Relaxed surfaces of Ti9Nb9Zn17Ga37 (Immm)

Miller indices refer to the conventional cell with roughly a = 16.8 Å, b = 16.8 Å, c = 7.8 Å. A slab's termination, or an adsorbate's site, needn't be the most stable one. Unless it was free, the lattice is the bulk crystal's, which may come from another functional.

A (110) slab (37 Ga, 9 Nb, 9 Ti and 17 Zn atoms), relaxed in r2SCAN with the first 24 atoms held:
72
Lattice="7.7301 0 0 3.865 11.867 0 0 0 24.6998" pbc="T T F"
Zn 3.865 0 11.346
Ga 1.936 1.982 11.348
Ga 5.794 1.982 11.348
Zn 3.865 3.949 11.341
Zn 7.73 3.957 11.349
Ga 1.933 5.932 11.347
Ga 5.797 5.932 11.347
Zn 3.865 7.908 11.35
Zn 7.73 7.917 11.342
Ga 5.8 9.884 11.348
Ga 9.66 9.884 11.348
Zn 0 -0.001 11.361
Ga 1.933 0 13.325
Ga 5.798 0 13.325
Ti 3.865 1.976 13.32
Nb 7.73 1.976 13.331
Ga 1.933 3.955 13.325
Ga 5.797 3.955 13.325
Nb 3.865 5.933 13.325
Ti 7.73 5.933 13.325
Ga 5.797 7.911 13.326
Ga 9.663 7.911 13.326
Ti 3.865 9.89 13.33
Nb 7.73 9.89 13.32
Ga 3.865 0.002 7.209
Ga 1.933 2.017 7.234
Ga 5.797 2.017 7.234
Ga 1.959 5.934 7.244
Ga 5.771 5.934 7.244
Zn 3.865 3.966 7.327
Zn 7.73 3.954 7.332
Zn 3.865 7.889 7.333
Zn 7.73 7.914 7.334
Ga 5.844 9.835 7.254
Ga 9.616 9.835 7.254
Zn 7.73 0.026 7.408
Ga 1.938 3.956 9.276
Ga 5.792 3.956 9.276
Ga 5.799 7.907 9.287
Ga 9.661 7.907 9.287
Ga 5.817 11.864 9.281
Ga 9.644 11.864 9.281
Ti 7.73 1.977 9.423
Ti 3.865 5.933 9.437
Nb 7.73 5.933 9.442
Nb 3.865 9.892 9.433
Nb 3.865 1.973 9.456
Ti 7.73 9.891 9.453
Zn 7.73 0.003 15.321
Ga 1.933 1.977 15.33
Ga 5.797 1.977 15.33
Zn 3.865 3.958 15.319
Zn 7.73 3.953 15.319
Ga 1.934 5.933 15.33
Ga 5.796 5.933 15.33
Zn 3.865 7.908 15.32
Zn 7.73 7.915 15.318
Ga 5.8 9.889 15.33
Ga 9.66 9.889 15.33
Zn 7.73 11.863 15.32
Nb 3.865 1.978 17.141
Nb 7.73 5.933 17.139
Nb 3.865 9.888 17.14
Ti 7.73 1.979 17.155
Ti 3.865 5.933 17.155
Ti 7.73 9.889 17.156
Ga 1.932 -0.001 17.485
Ga 5.798 -0.001 17.485
Ga 1.933 3.955 17.485
Ga 5.797 3.955 17.485
Ga 5.799 7.91 17.484
Ga 9.661 7.91 17.484

A (110) slab (37 Ga, 9 Nb, 9 Ti and 17 Zn atoms), relaxed in r2SCAN with the first 24 atoms held:
72
Lattice="7.7301 0 0 3.865 11.867 0 0 0 24.7028" pbc="T T F"
Nb 7.73 1.949 11.344
Ti 3.865 9.917 11.345
Ga 1.961 0.002 11.401
Ga 5.769 0.002 11.401
Ti 3.865 1.983 11.378
Ga 1.929 3.956 11.378
Ga 5.801 3.956 11.378
Nb 3.865 5.939 11.372
Ti 7.73 5.929 11.372
Ga 5.795 7.911 11.378
Ga 9.665 7.911 11.378
Nb 7.73 9.884 11.378
Zn 0 0.001 13.35
Zn 7.73 3.95 13.345
Zn 3.865 7.917 13.345
Zn 3.865 0 13.364
Ga 1.929 1.983 13.351
Ga 5.801 1.983 13.351
Zn 3.865 3.957 13.353
Ga 1.932 5.933 13.351
Ga 5.798 5.933 13.351
Zn 7.73 7.909 13.353
Ga 5.795 9.885 13.352
Ga 9.665 9.885 13.352
Ga 1.965 0.001 7.171
Ga 5.765 0.001 7.171
Ga 1.928 3.959 7.203
Ga 5.802 3.959 7.203
Ga 5.793 7.912 7.207
Ga 9.667 7.912 7.207
Nb 3.865 1.987 7.542
Ti 3.865 5.933 7.538
Nb 7.73 5.936 7.549
Ti 7.73 9.878 7.531
Ti 7.73 1.947 7.573
Nb 3.865 9.92 7.579
Ga 7.73 0.004 9.366
Ga 1.96 2.006 9.368
Ga 5.77 2.006 9.368
Zn 3.865 3.973 9.377
Zn 7.73 3.953 9.371
Ga 1.934 5.933 9.365
Ga 5.797 5.933 9.365
Zn 3.865 7.909 9.372
Zn 7.73 7.9 9.379
Ga 5.829 9.861 9.364
Ga 9.631 9.861 9.364
Zn 7.73 11.864 9.37
Nb 3.865 1.981 15.245
Ti 7.73 1.979 15.248
Ti 3.865 5.936 15.247
Nb 7.73 5.933 15.24
Nb 3.865 9.889 15.241
Ti 7.73 9.888 15.251
Ga 1.932 0.001 15.442
Ga 5.798 0.001 15.442
Ga 1.932 3.957 15.442
Ga 5.798 3.957 15.442
Ga 5.798 7.911 15.444
Ga 9.662 7.911 15.444
Zn 7.73 0.012 17.363
Zn 7.73 3.945 17.363
Zn 3.865 3.972 17.361
Zn 3.865 7.9 17.364
Zn 7.73 7.921 17.362
Zn 7.73 11.856 17.362
Ga 1.91 1.98 17.459
Ga 5.82 1.98 17.459
Ga 1.955 5.935 17.462
Ga 5.775 5.935 17.462
Ga 5.82 9.89 17.46
Ga 9.64 9.89 17.46
